Relaxed structures: I-42d CuAlTe2(001) on F-43m CuI(100)

1 cell of CuAlTe2(001) on 2 of CuI(100), with [100] along [001]; the film is strained by −0.5% and −0.5% in the plane and +0.8% along its normal. The learned potential PET-MAD placed the film on the substrate, for up to three pairs of terminations. DFT then relaxed up to 6 Å on each side of the interface, with the rest of the substrate held and the rest of the film rigid, and the same atoms of each slab alone.

The interface (7 Al, 21 Cu, 14 I and 14 Te atoms), relaxed in r2SCAN+rVV10:
56
Lattice="4.2321 4.2321 0 -4.2321 4.2321 0 0 0 56" pbc="T T F"
I -0.016 2.108 6.639
Cu -0.004 0.801 8.742
Cu -0.004 3.424 8.738
I -2.119 4.234 9.959
I 2.111 4.23 9.96
Cu -2.106 6.347 11.465
Cu 2.11 6.347 11.461
I 0 2.116 12.965
I 0 6.348 12.965
Cu 0 0 14.461
Cu 0 4.232 14.461
I -2.116 4.232 15.957
I 2.116 4.232 15.957
Cu -2.116 2.116 17.454
Cu 2.116 2.116 17.454
I 0 2.116 18.95
I 0 6.348 18.95
Cu 0 0 20.446
Cu 0 4.232 20.446
I -2.116 4.232 21.942
I 2.116 4.232 21.942
Cu 2.114 2.12 23.436
Cu 2.116 6.342 23.428
I -0.005 2.119 24.922
I 0.005 6.34 24.921
Cu 4.181 4.223 26.427
Cu 0.059 4.225 26.451
I -2.129 4.273 27.94
Te 2.131 4.307 27.87
Al 2.104 2.288 29.449
Cu 2.106 6.255 29.479
Te -0.042 2.121 30.939
Te 0.02 6.43 30.936
Cu -0.014 0.039 32.434
Al -0.014 4.275 32.442
Te 2.145 4.239 33.936
Te -2.169 4.311 33.933
Al -2.127 2.16 35.439
Cu 2.105 2.159 35.442
Te -0.046 6.355 36.947
Te 0.022 2.205 36.95
Al -0.012 0.047 38.452
Cu -0.012 4.282 38.454
Te -2.087 4.239 39.961
Te 2.063 4.311 39.959
Cu -2.127 2.159 41.467
Al 2.105 2.16 41.464
Te -0.046 2.123 42.972
Te 0.022 6.437 42.975
Cu -0.018 0.06 44.513
Al -0.001 4.255 44.464
Te 2.115 4.272 46.018
Te -2.125 4.429 45.985
Al 1.416 6.471 47.257
Cu -1.25 6.422 47.365
Te 0.181 6.687 49.361

The strained slab of I-42d CuAlTe2(001) alone (7 Al, 7 Cu and 14 Te atoms), relaxed in r2SCAN+rVV10:
28
Lattice="4.2321 4.2321 0 -4.2321 4.2321 0 0 0 35.84" pbc="T T F"
Te 2.462 4.116 7.015
Cu 2.084 5.536 9.009
Al 2.171 2.847 9.087
Te -0.028 2.139 10.335
Te 0.11 6.386 10.397
Cu 0.003 0.052 11.861
Al -0.029 4.246 11.908
Te 2.145 4.239 13.397
Te -2.169 4.311 13.394
Al -2.127 2.16 14.9
Cu 2.105 2.159 14.903
Te 0.022 2.205 16.411
Te -0.046 6.355 16.407
Al -0.012 0.047 17.913
Cu -0.012 4.282 17.915
Te -2.087 4.239 19.422
Te 2.063 4.311 19.42
Cu -2.127 2.159 20.928
Al 2.105 2.16 20.925
Te -0.046 2.123 22.433
Te 0.022 6.437 22.436
Al -0.001 4.255 23.925
Cu -0.018 0.06 23.974
Te -2.125 4.429 25.445
Te 2.115 4.272 25.478
Al 1.416 6.471 26.718
Cu -1.25 6.422 26.826
Te 0.181 6.687 28.822

The interface (7 Al, 21 Cu, 14 I and 14 Te atoms), relaxed in r2SCAN+rVV10:
56
Lattice="4.2321 4.2321 0 -4.2321 4.2321 0 0 0 56" pbc="T T F"
I -0.122 2.044 6.698
I 0.113 6.284 6.71
Cu 2.108 2.865 7.507
Cu 0.019 4.155 8.193
Cu -0.026 8.394 8.199
I -2.119 4.219 9.798
I 2.112 4.225 9.854
Cu -2.116 2.116 11.322
Cu 2.116 2.116 11.322
I 0 2.116 12.818
I 0 6.348 12.818
Cu 0 0 14.314
Cu 0 4.232 14.314
I -2.116 4.232 15.811
I 2.116 4.232 15.811
Cu -2.116 2.116 17.307
Cu 2.116 2.116 17.307
I 0 2.116 18.803
I 0 6.348 18.803
Cu 0 0 20.3
Cu 0 4.232 20.3
I -2.113 4.235 21.778
I 2.111 4.242 21.781
Cu 2.1 2.117 23.297
Cu 2.098 6.356 23.317
I -0.011 2.039 24.783
I -0.025 6.467 24.778
Cu 0.622 4.256 25.766
Te 2.387 4.306 27.544
Cu 1.651 5.69 29.497
Al 1.737 3.107 29.642
Te -0.466 2.328 30.812
Te -0.302 6.569 30.874
Cu 3.822 4.472 32.337
Al -0.437 4.435 32.386
Te 1.735 4.43 33.877
Te -2.578 4.501 33.875
Cu 1.695 2.349 35.383
Al 1.695 6.582 35.38
Te -0.388 2.395 36.891
Te -0.456 6.545 36.888
Cu -0.421 4.472 38.395
Al 3.811 4.47 38.393
Te -2.497 4.43 39.902
Te 1.654 4.501 39.9
Al 1.695 2.35 41.405
Cu 1.695 6.581 41.409
Te -0.456 2.313 42.913
Te -0.388 6.627 42.917
Al -0.411 4.446 44.405
Cu 3.804 4.482 44.454
Te -2.534 4.619 45.926
Te 1.706 4.462 45.959
Al 1.007 6.662 47.198
Cu -1.659 6.613 47.307
Te -0.228 6.878 49.302
